Relaxed structures from a DFT study of the aqueous cleavage of the Si-O bond of Si(OH)F2-OSiH3 (a cluster model of SiO2) by HF2⁻; 1 further explicit water

They can include metastable forms and fragments. Learned potentials proposed many of the starting structures.

The reactants' complex (4 F, 7 H, 3 O and 2 Si atoms, charge -1, singlet), relaxed in B3LYP-D4 in a continuum of water:
16
pbc="F F F"
O 1.021 -1.748 0.615
Si 1.855 -0.527 0.014
F 3.305 -0.572 0.692
F 2.17 -0.737 -1.544
O 1.254 0.933 0.238
Si 0.169 2.167 0.061
F -1.482 -1.696 0.512
F -2.587 -0.608 2.279
O -1.109 -0.272 -1.736
H 0.007 -1.753 0.597
H 0.129 2.6 -1.352
H 0.655 3.279 0.911
H -1.167 1.735 0.522
H -2.111 -1.074 1.518
H -0.773 -0.911 -2.381
H -1.336 -0.815 -0.947

The products' complex (4 F, 7 H, 3 O and 2 Si atoms, charge -1, singlet), relaxed in B3LYP-D4 in a continuum of water:
16
pbc="F F F"
O 0.486 -0.368 0.42
Si -0.397 0.158 1.719
F -1.055 -0.894 2.792
F -0.688 1.752 1.978
O -0.434 -0.245 -2.075
Si -1.826 0.6 -2.337
F 0.982 0.271 2.703
F -1.806 0.07 0.787
O 3.184 -0.706 0.588
H 1.463 -0.476 0.536
H -3.037 -0.147 -1.911
H -1.901 0.812 -3.804
H -1.812 1.921 -1.66
H 3.463 -1.053 1.451
H 3.479 -1.375 -0.05
H -0.103 -0.318 -1.138

An intermediate (4 F, 7 H, 3 O and 2 Si atoms, charge -1, singlet), relaxed in B3LYP-D4 in a continuum of water:
16
pbc="F F F"
O -0.929 0.47 -0.934
Si -0.187 1.124 0.419
F 1.336 0.557 -0.142
F 0.414 2.654 0.378
O -0.033 0.269 1.835
Si 1.113 -0.739 2.453
F -3.254 0.56 -1.653
F -1.682 1.743 0.91
O 0.454 -0.934 -2.785
H -0.367 -0.038 -1.575
H 1.307 -1.934 1.595
H 2.413 -0.046 2.629
H 0.625 -1.181 3.782
H -2.304 0.538 -1.334
H -0.112 -1.623 -3.168
H 1.206 -1.419 -2.408
